Relaxed crystal structures

Co2Ni3 (I4/mmm), relaxed in PBEsol:
{"group": "I4/mmm", "cell": {"a": 2.436, "c": 17.522}, "sites": [["Co", "4e", 0, 0, 0.3992], ["Ni", "2a", 0, 0, 0], ["Ni", "4e", 0, 0, 0.1991]]}

CoIn (P6/mmm), relaxed in PBEsol:
{"group": "P6/mmm", "cell": {"a": 5.163, "c": 4.358}, "sites": [["Co", "3f", 0.5, 0, 0], ["In", "1a", 0, 0, 0], ["In", "2d", "1/3", "2/3", 0.5]]}

CoIn (P4/nmm), relaxed in PBEsol:
{"group": "P4/nmm", "origin": 1, "cell": {"a": 3.39, "c": 18.837}, "sites": [["Co", "2c", 0, 0.5, -0.0003], ["Co", "4f", 0, 0, 0.093], ["In", "2c", 0, 0.5, 0.2042], ["In", "2c", 0, 0.5, 0.6787], ["In", "2c", 0, 0.5, 0.4411]]}

Mg2B (Fm-3m), relaxed in r2SCAN:
{"group": "Fm-3m", "cell": {"a": 5.784}, "sites": [["Mg", "8c", 0.25, 0.25, 0.25], ["B", "4a", 0, 0, 0]]}

Ca2B (R-3m), no spin, relaxed in r2SCAN:
{"group": "R-3m", "cell": {"a": 3.936, "c": 19.948}, "sites": [["B", "3a", 0, 0, 0], ["Ca", "6c", 0, 0, 0.2592]]}

Mg2B (P-3m1), relaxed in PBEsol:
{"group": "P-3m1", "cell": {"a": 3.136, "c": 11.097}, "sites": [["Mg", "2c", 0, 0, 0.1481], ["Mg", "2d", "1/3", "2/3", 0.3835], ["B", "2d", "1/3", "2/3", 0.0011]]}
